Relaxed structures from a DFT study of Mo on Ta's site in TaN (P-6m2)

They can include metastable forms and reference structures, such as a clean host or a free molecule. Learned potentials proposed many of the starting structures, and made any amorphous part.

A periodic cell (MoN48Ta47), relaxed in PBEsol:
96
Lattice="0 -10.1294 0 -8.7723 5.0647 0 0 0 -11.4834" pbc="T T T"
N 0 -8.446 -10.054
N -7.31 -5.907 -10.058
N -4.39 -5.911 -10.053
N -1.458 -5.907 -10.054
N -5.848 -3.381 -10.054
N -2.921 -3.374 -10.054
N -0.002 -3.378 -10.058
N -7.31 -0.84 -10.053
N -4.39 -0.843 -10.054
N -1.458 -0.846 -10.053
N -5.846 1.687 -10.058
N -2.927 1.691 -10.054
Ta -4.387 -7.595 -8.615
Ta -1.462 -7.597 -8.615
Ta -5.847 -5.067 -8.615
Ta -2.923 -5.064 -8.615
Ta -7.31 -2.533 -8.615
Ta -4.386 -2.533 -8.615
Ta -1.461 -2.53 -8.615
Ta -8.77 0 -8.615
Ta -5.851 0 -8.615
Ta -2.925 0 -8.615
Ta -0.001 -0.002 -8.615
Ta -7.31 2.532 -8.623
N 0.001 -8.443 -7.179
N -4.386 -5.909 -7.178
N -1.461 -5.908 -7.179
N -5.848 -3.378 -7.179
N -2.923 -3.376 -7.179
N -7.31 -0.845 -7.178
N -4.387 -0.844 -7.179
N -1.462 -0.844 -7.178
N -8.768 1.69 -7.183
N -5.852 1.69 -7.183
N -2.925 1.688 -7.179
N -7.31 4.216 -7.183
Ta -1.462 -7.597 -5.743
Ta -5.848 -5.066 -5.743
Ta -2.923 -5.064 -5.743
Ta -7.31 -2.534 -5.743
Ta -4.386 -2.533 -5.743
Ta -1.461 -2.532 -5.743
Ta -8.771 0.001 -5.742
Ta -5.849 0.001 -5.742
Ta -2.925 0 -5.743
Ta 0.001 -0.002 -5.743
Ta -7.31 2.532 -5.743
Ta -4.387 2.533 -5.743
N 0.001 -8.442 -4.306
N -4.386 -5.909 -4.307
N -1.461 -5.908 -4.306
N -5.848 -3.378 -4.306
N -2.923 -3.376 -4.306
N -7.31 -0.845 -4.307
N -4.387 -0.844 -4.306
N -1.462 -0.844 -4.307
N -8.768 1.69 -4.302
N -5.852 1.69 -4.302
N -2.925 1.688 -4.306
N -7.31 4.216 -4.302
Ta -4.387 -7.595 -2.871
Ta -1.462 -7.597 -2.87
Ta -5.847 -5.067 -2.87
Ta -2.923 -5.065 -2.87
Ta -7.31 -2.533 -2.87
Ta -4.386 -2.533 -2.87
Ta -1.461 -2.53 -2.871
Ta -8.77 0 -2.87
Ta -5.851 0 -2.87
Ta -2.925 0 -2.87
Ta -0.001 -0.002 -2.871
Ta -7.31 2.532 -2.862
N 0 -8.446 -1.432
N -7.31 -5.907 -1.427
N -4.39 -5.911 -1.432
N -1.458 -5.907 -1.432
N -5.848 -3.381 -1.432
N -2.921 -3.374 -1.432
N -0.002 -3.378 -1.427
N -7.31 -0.84 -1.432
N -4.39 -0.843 -1.432
N -1.458 -0.846 -1.432
N -5.846 1.687 -1.427
N -2.927 1.691 -1.432
Ta -1.462 -7.597 -0.001
Ta -5.858 -5.071 -0.001
Ta -2.924 -5.065 -0.001
Ta 0 -5.054 -0.001
Ta -7.31 -2.532 -0.001
Ta -4.386 -2.533 -0.001
Ta -1.452 -2.538 -0.001
Ta -5.848 0.011 -0.001
Ta -2.924 0 -0.001
Mo -7.31 2.532 -0.001
Ta -4.396 2.527 -0.001
Ta -8.763 5.059 -0.001
